Relaxed point defects in MoW3C4 (P-6m2)

Each is one defect in a periodic cell, named by the atoms that it adds and removes. Nearby atoms may have rearranged, and its site needn't be the most stable one. Unless it was free, the lattice is the bulk crystal's, which may come from another functional.

Cu in place of one W atom (C36CuMo9W26), relaxed in PBEsol:
72
Lattice="8.6896 5.017 0 -8.6896 5.017 0 2.8965 5.017 8.4684" pbc="T T T"
Mo 0.003 0.025 0.001
W -4.345 2.511 0.004
W -1.426 2.495 0.002
Cu 1.439 2.517 0.002
W -5.785 5.038 0.002
Mo -2.892 5.018 0.001
W 0.026 5.01 0.001
Mo 2.88 5.008 0.002
W 5.796 5.016 0.001
W -4.356 7.514 0.001
W 1.454 7.53 0.001
C -4.348 4.174 1.41
C -1.435 4.178 1.402
C 4.351 4.178 1.403
C -2.893 6.701 1.409
C -0.001 6.69 1.409
C 2.906 6.699 1.411
C 5.791 6.697 1.411
C -1.448 9.195 1.41
C 1.455 9.2 1.404
C -0.066 1.636 1.456
C 1.453 4.262 1.456
C -5.717 6.648 1.453
W 1.45 2.511 2.767
Mo -2.892 5.015 2.825
W 0.005 5.018 2.822
Mo 2.9 5.024 2.824
W 5.792 5.018 2.826
W -4.339 7.526 2.822
W -1.447 7.529 2.823
W 1.456 7.531 2.825
W 4.346 7.529 2.836
W 7.242 7.528 2.826
Mo 0 10.038 2.821
W 2.904 10.03 2.825
C -1.44 4.177 4.235
C 1.447 4.174 4.221
C -5.795 6.694 4.221
C -2.898 6.694 4.236
C 0.008 6.689 4.235
C 2.905 6.7 4.25
C 5.791 6.695 4.25
C 8.699 6.7 4.221
C -4.34 9.199 4.236
C -1.449 9.203 4.235
C 1.458 9.199 4.236
C 4.343 9.191 4.25
W 0.003 5.013 5.645
Mo 2.895 5.017 5.647
W -4.342 7.532 5.645
W -1.448 7.529 5.648
W 1.452 7.526 5.649
W 7.252 7.527 5.647
W -2.89 10.035 5.649
Mo 0.007 10.037 5.646
W 2.898 10.038 5.646
Mo 5.793 10.039 5.649
W 1.449 12.546 5.636
W 4.347 7.529 5.704
C 5.871 6.65 7.017
C 2.832 6.651 7.015
C 4.347 9.279 7.014
C 0.002 6.696 7.061
C -4.336 9.2 7.067
C -1.452 9.195 7.062
C 1.461 9.193 7.069
C 7.246 9.196 7.067
C 10.138 9.191 7.06
C 0.008 11.718 7.06
C 2.893 11.71 7.06
C 5.799 11.713 7.061
W 1.449 12.547 8.467

Cu in place of one Mo atom (C36CuMo8W27), relaxed in PBEsol:
72
Lattice="8.6896 5.017 0 -8.6896 5.017 0 2.8965 5.017 8.4684" pbc="T T T"
W -4.342 2.511 0.001
W -1.423 2.506 0.001
W 1.43 2.505 0.002
W 4.349 2.511 0.001
Cu -8.686 5.019 0.003
W -5.805 5.003 0.001
Mo -2.893 5.019 -0.001
W 0.004 5.018 0.001
Mo 2.9 5.019 0.003
W 5.812 5.002 0.002
W -1.452 7.549 0.001
W 1.458 7.549 0.002
C -4.344 4.183 1.41
C -1.444 4.18 1.41
C 1.454 4.183 1.411
C 4.347 4.185 1.411
C -5.792 6.688 1.404
C -2.891 6.693 1.41
C 0.002 6.695 1.404
C 2.899 6.689 1.411
C 5.801 6.69 1.403
C 0.005 1.761 1.452
C -1.52 9.157 1.453
C 1.526 9.155 1.453
W 1.451 2.516 2.825
Mo -2.893 5.019 2.824
W 0.006 5.02 2.826
Mo 2.9 5.019 2.835
W 5.792 5.015 2.825
W -4.343 7.529 2.826
W -1.45 7.53 2.822
W 1.457 7.526 2.825
W 4.348 7.525 2.826
W 7.25 7.53 2.822
Mo 0.003 10.036 2.773
W 2.9 10.03 2.822
C -1.435 4.177 4.235
C 1.451 4.183 4.248
C -5.792 6.693 4.236
C -2.893 6.702 4.235
C 0.006 6.693 4.235
C 2.9 6.691 4.248
C 5.797 6.689 4.235
C 8.693 6.691 4.223
C -4.342 9.199 4.248
C -1.445 9.199 4.223
C 1.452 9.2 4.223
C 4.339 9.194 4.235
W 0.003 5.013 5.649
W -4.336 7.53 5.649
W -1.443 7.529 5.645
W 1.453 7.533 5.646
W 4.344 7.531 5.649
W 7.245 7.525 5.645
W -2.889 10.032 5.646
Mo 0.004 10.036 5.637
W 2.897 10.037 5.645
Mo 5.797 10.036 5.647
W 1.446 12.543 5.646
Mo 2.9 5.019 5.699
C 2.899 6.778 7.018
C -4.266 9.157 7.018
C 10.067 9.156 7.018
C 0.006 6.688 7.067
C 5.793 6.69 7.067
C -1.443 9.201 7.06
C 1.449 9.2 7.06
C 4.348 9.198 7.06
C 7.247 9.2 7.061
C 0.004 11.706 7.06
C 2.901 11.712 7.067
C 5.795 11.71 7.061

Cu in place of one C atom (C35CuMo9W27), relaxed in PBEsol:
72
Lattice="8.6896 5.017 0 -8.6896 5.017 0 2.8965 5.017 8.4684" pbc="T T T"
W -4.329 2.521 0.005
W 1.445 2.515 0.005
W 4.338 2.523 0.005
Mo 2.916 5.025 0.007
W 5.799 5.005 0.007
W -1.449 7.511 0.006
W 1.463 7.534 0.001
Mo 0.008 10.019 0
C -0.004 1.666 1.411
C -4.353 4.204 1.411
Cu -1.509 4.22 1.413
C 1.455 4.193 1.414
C 4.355 4.183 1.413
C -5.801 6.698 1.413
C -2.917 6.691 1.414
C 0.021 6.673 1.412
C 2.916 6.706 1.413
C 5.821 6.685 1.413
C -1.449 9.178 1.412
C 1.455 9.194 1.413
W 1.444 2.514 2.821
Mo 2.917 5.023 2.826
W 5.796 5.006 2.824
W -4.351 7.542 2.827
W -1.448 7.512 2.82
W 1.464 7.532 2.818
W 4.36 7.539 2.82
Mo 0.006 10.019 2.819
W 2.884 10.038 2.82
W 0.081 5.041 2.902
Mo -2.986 5.074 2.919
W 7.263 7.45 2.901
C -1.438 4.181 4.236
C -5.796 6.697 4.238
C 2.912 6.699 4.233
C -4.336 9.199 4.235
C -1.451 9.186 4.232
C 1.455 9.195 4.227
C 1.474 4.178 4.254
C -2.904 6.722 4.26
C 0.017 6.7 4.252
C 5.79 6.677 4.25
C 4.32 9.198 4.26
C 0.013 11.691 4.253
Mo 2.91 5.013 5.647
W -4.34 7.538 5.65
W -1.446 7.528 5.647
W 1.461 7.534 5.631
W 4.347 7.527 5.645
W -2.901 10.03 5.644
Mo 0.004 10.027 5.631
W 2.89 10.034 5.634
W 1.452 12.546 5.649
W 0.003 5.007 5.662
W 7.242 7.538 5.659
Mo 5.805 10.04 5.663
C 0.003 6.675 7.042
C 2.915 6.674 7.04
C -1.477 9.194 7.034
C 4.368 9.2 7.04
C -0.01 11.734 7.033
C 2.909 11.721 7.043
C 5.789 6.694 7.056
C -4.338 9.196 7.058
C 1.457 9.195 7.058
C 7.251 9.2 7.067
C 10.141 9.186 7.06
C 5.805 11.72 7.061
W 1.472 7.449 8.391
Mo -0.091 10.089 8.374
W 2.976 10.059 8.393
W -2.91 10.037 8.467
